Relaxed structures: P-3m1 HfS2(0001) on Fm-3m SrSe(100)

5 cells of HfS2(0001) on 3 of SrSe(100), with [1-100] along [001]; the film is strained by +3.3% and −0.6% in the plane and −0.8% along its normal. The learned potential PET-MAD placed the film on the substrate, for up to three pairs of terminations. DFT then relaxed up to 6 Å on each side of the interface, with the rest of the substrate held and the rest of the film rigid, and the same atoms of each slab alone.

The interface (20 Hf, 40 S, 18 Se and 18 Sr atoms), relaxed in r2SCAN+rVV10:
96
Lattice="4.4203 4.4203 0 -8.8405 4.4203 0 0 0 53.76" pbc="T T F"
Se 0.001 0.004 7.333
Se -4.42 4.424 7.333
Se 0.001 4.425 7.333
Sr -2.209 2.214 7.415
Sr 2.212 2.214 7.415
Sr -2.209 6.634 7.415
Sr 0.005 0.005 10.453
Se -2.21 2.214 10.478
Se 2.211 2.214 10.478
Sr -4.415 4.425 10.453
Sr 0.005 4.425 10.453
Se -2.21 6.634 10.478
Se 0 0 13.588
Sr -2.21 2.21 13.588
Sr 2.21 2.21 13.588
Se -4.42 4.42 13.588
Se 0 4.42 13.588
Sr -2.21 6.63 13.588
Sr 0 0 16.714
Se -2.21 2.21 16.714
Se 2.21 2.21 16.714
Sr -4.42 4.42 16.714
Sr 0 4.42 16.714
Se -2.21 6.63 16.714
Sr -2.209 2.208 19.837
Se -4.422 4.416 19.843
Se 0.001 4.419 19.836
Sr -6.631 6.627 19.838
Sr -2.212 6.627 19.838
Se -4.42 8.837 19.841
Se -2.205 2.211 22.925
Sr -4.421 4.407 22.946
Sr 0.004 4.416 22.938
Sr 4.412 4.42 22.945
Se -6.637 6.622 22.929
Se -2.219 6.615 22.93
S 0.225 1.686 26.099
S -5.949 3.471 26.111
S -2.428 4.344 26.099
S 1.108 5.223 26.101
S -5.068 7.004 26.108
Hf -3.911 2.863 27.537
Hf -0.38 3.737 27.528
Hf 3.164 4.623 27.537
Hf -6.552 5.514 27.535
Hf -3.02 6.404 27.533
S -1.865 2.251 28.945
S 1.67 3.138 28.942
S -8.04 4.035 28.945
S -4.498 4.921 28.946
S -0.975 5.79 28.941
S 0.173 1.646 31.957
S -6.016 3.414 31.957
S -2.479 4.298 31.957
S 1.057 5.182 31.957
S -5.132 6.95 31.957
Hf -3.963 2.816 33.37
Hf -0.427 3.7 33.37
Hf 3.109 4.584 33.37
Hf -6.615 5.468 33.37
Hf -3.079 6.353 33.37
S -1.912 2.217 34.782
S 1.624 3.101 34.782
S -4.564 4.869 34.782
S -1.028 5.753 34.782
S -3.68 8.405 34.782
S 0.173 1.646 37.796
S -6.016 3.414 37.796
S -2.479 4.298 37.796
S 1.057 5.182 37.796
S -5.132 6.95 37.796
Hf -3.963 2.816 39.209
Hf -0.427 3.7 39.209
Hf 3.109 4.584 39.209
Hf -6.615 5.468 39.209
Hf -3.079 6.353 39.209
S -1.912 2.217 40.621
S 1.624 3.101 40.621
S -4.564 4.869 40.621
S -1.028 5.753 40.621
S -3.68 8.405 40.621
S 0.138 1.609 43.629
S -6.051 3.377 43.629
S -2.514 4.261 43.629
S 1.022 5.145 43.629
S -5.167 6.914 43.629
Hf -4.002 2.772 45.041
Hf -0.466 3.656 45.041
Hf 3.07 4.54 45.041
Hf -6.654 5.425 45.041
Hf -3.118 6.309 45.041
S -1.951 2.176 46.453
S 1.586 3.06 46.453
S -4.603 4.828 46.453
S -1.066 5.712 46.453
S -3.719 8.364 46.453

The strained slab of P-3m1 HfS2(0001) alone (20 Hf and 40 S atoms), relaxed in r2SCAN+rVV10:
60
Lattice="4.4203 4.4203 0 -8.8405 4.4203 0 0 0 33.6" pbc="T T F"
S 0.237 1.694 6.641
S -5.952 3.463 6.642
S -2.415 4.347 6.642
S 1.12 5.231 6.64
S -5.069 7 6.641
Hf -3.902 2.858 8.054
Hf -0.365 3.742 8.054
Hf 3.17 4.626 8.052
Hf -6.554 5.509 8.056
Hf -3.018 6.394 8.053
S -1.853 2.261 9.464
S 1.684 3.145 9.465
S -8.041 4.028 9.464
S -4.505 4.912 9.465
S -0.969 5.795 9.464
S 0.181 1.648 12.464
S -6.008 3.416 12.464
S -2.471 4.3 12.464
S 1.065 5.184 12.464
S -5.124 6.952 12.464
Hf -3.955 2.818 13.877
Hf -0.419 3.703 13.877
Hf 3.117 4.587 13.877
Hf -6.608 5.471 13.877
Hf -3.071 6.355 13.877
S -1.904 2.219 15.289
S 1.632 3.103 15.289
S -4.557 4.872 15.289
S -1.02 5.755 15.289
S -3.672 8.408 15.289
S 0.181 1.648 18.303
S -6.008 3.416 18.303
S -2.471 4.3 18.303
S 1.065 5.184 18.303
S -5.124 6.952 18.303
Hf -3.955 2.818 19.715
Hf -0.419 3.703 19.715
Hf 3.117 4.587 19.715
Hf -6.608 5.471 19.715
Hf -3.071 6.355 19.715
S -1.904 2.219 21.128
S 1.632 3.103 21.128
S -4.557 4.872 21.128
S -1.02 5.755 21.128
S -3.672 8.408 21.128
S 0.145 1.611 24.136
S -6.043 3.38 24.136
S -2.507 4.264 24.136
S 1.03 5.148 24.136
S -5.159 6.916 24.136
Hf -3.994 2.775 25.548
Hf -0.458 3.659 25.548
Hf 3.078 4.543 25.548
Hf -6.646 5.427 25.548
Hf -3.11 6.311 25.548
S -1.943 2.178 26.96
S 1.594 3.062 26.96
S -4.595 4.83 26.96
S -1.059 5.714 26.96
S -3.711 8.366 26.96
